Relaxed crystal structures

BeSiAs2 (I-42d), relaxed in HSE06:
{"group": "I-42d", "cell": {"a": 5.323, "c": 10.642}, "sites": [["Be", "4a", 0, 0, 0], ["Si", "4b", 0, 0, 0.5], ["As", "8d", 0.2325, 0.25, 0.125]]}

BAs (F-43m), relaxed in HSE06:
{"group": "F-43m", "cell": {"a": 4.771}, "sites": [["B", "4a", 0, 0, 0], ["As", "4c", 0.25, 0.25, 0.25]]}

BAs (P63mc), relaxed in HSE06:
{"group": "P6_3mc", "cell": {"a": 3.367, "c": 11.059}, "sites": [["B", "2a", 0, 0, 0], ["B", "2b", "1/3", "2/3", 0.2488], ["As", "2a", 0, 0, 0.1864], ["As", "2b", "1/3", "2/3", 0.4373]]}

BAs (P63mc), relaxed in HSE06:
{"group": "P6_3mc", "cell": {"a": 3.359, "c": 5.555}, "sites": [["B", "2b", "1/3", "2/3", 0], ["As", "2b", "1/3", "2/3", 0.3745]]}

B2AsP (P-4m2), relaxed in HSE06:
{"group": "P-4m2", "cell": {"a": 3.285, "c": 4.651}, "sites": [["As", "1a", 0, 0, 0], ["P", "1c", 0.5, 0.5, 0.5], ["B", "2g", 0, 0.5, 0.2624]]}

BeSiAs2 (Pna21), relaxed in HSE06:
{"group": "Pna2_1", "cell": {"a": 6.485, "b": 7.509, "c": 6.197}, "sites": [["Be", "4a", 0.086, 0.6245, 0], ["Si", "4a", 0.082, 0.1256, -0.0002], ["As", "4a", 0.0868, 0.1342, 0.3827], ["As", "4a", 0.0784, 0.6159, 0.365]]}

BAs (P-6m2), relaxed in HSE06:
{"group": "P-6m2", "cell": {"a": 3.366, "c": 5.608}, "sites": [["B", "2h", "1/3", "2/3", 0.1585], ["As", "2i", "2/3", "1/3", 0.2836]]}
